Relaxed structures: Cmc21 WP2(010) on Fm-3m TiC(100)

3 cells of WP2(010) on 5 of TiC(100), with [100] along [011]; the film is strained by +2.5% and −3.5% in the plane and +0.4% along its normal. The learned potential PET-MAD placed the film on the substrate, for up to three pairs of terminations. DFT then relaxed up to 6 Å on each side of the interface, with the rest of the substrate held and the rest of the film rigid, and the same atoms of each slab alone.

The interface (30 C, 36 P, 30 Ti and 18 W atoms), relaxed in r2SCAN+rVV10:
114
Lattice="3.0589 0 0 0 15.2945 0 0 0 43.2" pbc="T T F"
C 3.058 0 7.454
C 3.058 3.059 7.454
C 3.058 6.118 7.454
C 3.058 9.177 7.454
C 3.058 12.236 7.454
Ti 1.528 1.53 7.555
Ti 1.528 4.589 7.555
Ti 1.528 7.648 7.555
Ti 1.528 10.707 7.555
Ti 1.528 13.766 7.555
Ti 3.058 0.002 9.644
C 1.528 1.529 9.628
Ti 3.058 3.061 9.644
C 1.528 4.588 9.628
Ti 3.058 6.12 9.644
C 1.528 7.647 9.628
Ti 3.058 9.178 9.644
C 1.528 10.706 9.628
Ti 3.058 12.237 9.644
C 1.528 13.764 9.628
C 3.059 -0.001 11.781
Ti 1.528 1.532 11.789
C 3.059 3.058 11.781
Ti 1.528 4.591 11.789
C 3.059 6.117 11.781
Ti 1.528 7.649 11.789
C 3.059 9.176 11.781
Ti 1.528 10.708 11.789
C 3.059 12.235 11.781
Ti 1.528 13.767 11.789
C 1.529 1.532 13.936
Ti 3.058 3.073 13.935
Ti 3.058 9.172 13.935
C 1.529 10.711 13.945
Ti 3.058 12.241 13.924
Ti 3.058 15.293 13.918
C 1.529 4.605 13.97
Ti 3.058 6.123 13.953
C 1.529 7.644 13.978
C 1.529 13.766 13.952
Ti 1.529 1.517 16.023
Ti 1.529 10.722 16.035
C 0 3.063 16.094
Ti 1.529 4.596 16.109
Ti 1.529 7.67 16.104
C 0 9.188 16.099
C 0 12.247 16.128
Ti 1.529 13.777 16.064
C 0 15.283 16.106
C 0 6.139 16.229
Ti 0 2.963 18.106
Ti 0 9.28 18.133
Ti 0 0.06 18.175
C 1.529 1.515 18.21
Ti 0 12.193 18.168
C 1.529 4.543 18.32
Ti 0 6.11 18.313
C 1.529 10.746 18.273
C 1.529 13.755 18.369
C 1.529 7.723 18.488
P 1.53 4.098 20.066
P 1.53 8.642 20.084
P 1.53 14.051 20.11
W 0 10.272 21.145
W 0 0.168 21.343
P 1.53 2.115 21.384
P 1.53 12.223 21.39
W 0 5.265 21.491
P 1.53 7.109 21.532
P 1.53 9.718 22.992
P 1.53 14.774 23.092
P 1.53 4.56 23.198
W 0.001 2.632 23.285
W 0.001 7.771 23.346
W 0.001 12.83 23.278
P 1.53 1.1 24.515
P 1.53 11.293 24.487
P 1.53 6.227 24.564
P 0 3.65 25.632
P 0 8.748 25.632
P 0 13.846 25.632
W 1.53 0.073 26.815
W 1.53 5.171 26.815
W 1.53 10.269 26.815
P 0.002 2.017 27.07
P 0.002 7.115 27.07
P 0.002 12.213 27.07
P 0.002 4.572 28.662
P 0.002 9.67 28.662
P 0.002 14.768 28.662
W 1.531 2.627 28.915
W 1.531 7.725 28.915
W 1.531 12.823 28.915
P 0.001 1.111 30.102
P 0.001 6.209 30.102
P 0.001 11.307 30.102
P 1.533 3.678 31.215
P 1.533 8.776 31.215
P 1.533 13.874 31.215
W 0.004 0.1 32.431
W 0.004 5.199 32.431
W 0.004 10.297 32.431
P 1.536 2.039 32.605
P 1.536 7.137 32.605
P 1.536 12.235 32.605
W 0.007 2.641 34.361
P 1.535 4.606 34.389
W 0.007 7.739 34.361
P 1.535 9.704 34.389
W 0.007 12.838 34.361
P 1.535 14.803 34.389
P 1.534 1.272 35.759
P 1.534 6.371 35.759
P 1.534 11.469 35.759

The strained slab of Cmc21 WP2(010) alone (36 P and 18 W atoms), relaxed in r2SCAN+rVV10:
54
Lattice="3.0589 0 0 0 15.2945 0 0 0 28.8" pbc="T T F"
P 1.529 3.801 6.543
P 1.529 8.899 6.543
P 1.529 13.997 6.543
W 3.058 0.106 7.857
W 3.058 5.204 7.857
W 3.058 10.302 7.857
P 1.529 2.087 7.982
P 1.529 7.185 7.982
P 1.529 12.283 7.982
P 1.529 4.644 9.638
P 1.529 9.742 9.638
P 1.529 14.841 9.638
W 0 2.697 9.845
W 0 7.795 9.845
W 0 12.894 9.845
P 1.529 1.161 11.063
P 1.529 6.259 11.063
P 1.529 11.357 11.063
P 0 3.695 12.166
P 0 8.793 12.166
P 0 13.891 12.166
W 1.53 0.118 13.349
W 1.53 5.216 13.349
W 1.53 10.314 13.349
P 0.002 2.062 13.604
P 0.002 7.16 13.604
P 0.002 12.258 13.604
P 0.002 4.617 15.197
P 0.002 9.715 15.197
P 0.002 14.813 15.197
W 1.53 2.672 15.449
W 1.53 7.77 15.449
W 1.53 12.868 15.449
P 0 1.156 16.637
P 0 6.254 16.637
P 0 11.352 16.637
P 1.533 3.723 17.749
P 1.533 8.821 17.749
P 1.533 13.919 17.749
W 0.004 0.145 18.965
W 0.004 5.244 18.965
W 0.004 10.342 18.965
P 1.535 2.084 19.14
P 1.535 7.182 19.14
P 1.535 12.28 19.14
W 0.006 2.686 20.895
P 1.534 4.651 20.923
W 0.006 7.784 20.895
P 1.534 9.749 20.923
W 0.006 12.883 20.895
P 1.534 14.848 20.923
P 1.533 1.318 22.293
P 1.533 6.416 22.293
P 1.533 11.514 22.293
